Relaxed crystal structures

K2(N3)Br (P4/mbm), relaxed in r2SCAN:
{"group": "P4/mbm", "cell": {"a": 5.888, "c": 7.417}, "sites": [["K", "4e", 0, 0, 0.2522], ["N", "2c", 0, 0.5, 0.5], ["N", "4h", 0.141, 0.641, 0.5], ["Br", "2d", 0, 0.5, 0]]}

K2SeBr6 (Fm-3m), relaxed in r2SCAN:
{"group": "Fm-3m", "cell": {"a": 10.507}, "sites": [["K", "8c", 0.25, 0.25, 0.25], ["Se", "4a", 0, 0, 0], ["Br", "24e", 0.2455, 0, 0]]}

KTlBr2 (P4/mmm), relaxed in r2SCAN:
{"group": "P4/mmm", "cell": {"a": 4.703, "c": 6.643}, "sites": [["Tl", "1a", 0, 0, 0], ["K", "1d", 0.5, 0.5, 0.5], ["Br", "1c", 0.5, 0.5, 0], ["Br", "1b", 0, 0, 0.5]]}

K3InBr4 (Pm-3m), relaxed in r2SCAN:
{"group": "Pm-3m", "cell": {"a": 6.609}, "sites": [["In", "1a", 0, 0, 0], ["K", "3c", 0, 0.5, 0.5], ["Br", "3d", 0.5, 0, 0], ["Br", "1b", 0.5, 0.5, 0.5]]}

K3InBrCl3 (Pm-3m), relaxed in r2SCAN:
{"group": "Pm-3m", "cell": {"a": 6.397}, "sites": [["In", "1a", 0, 0, 0], ["K", "3c", 0, 0.5, 0.5], ["Cl", "3d", 0.5, 0, 0], ["Br", "1b", 0.5, 0.5, 0.5]]}

K3InBr3Cl (Pm-3m), relaxed in r2SCAN:
{"group": "Pm-3m", "cell": {"a": 6.543}, "sites": [["In", "1a", 0, 0, 0], ["K", "3c", 0, 0.5, 0.5], ["Br", "3d", 0.5, 0, 0], ["Cl", "1b", 0.5, 0.5, 0.5]]}

K2NaInBr4 (P4/mmm), relaxed in r2SCAN:
{"group": "P4/mmm", "cell": {"a": 6.495, "c": 6.487}, "sites": [["In", "1a", 0, 0, 0], ["Na", "1c", 0.5, 0.5, 0], ["K", "2e", 0, 0.5, 0.5], ["Br", "2f", 0, 0.5, 0], ["Br", "1b", 0, 0, 0.5], ["Br", "1d", 0.5, 0.5, 0.5]]}
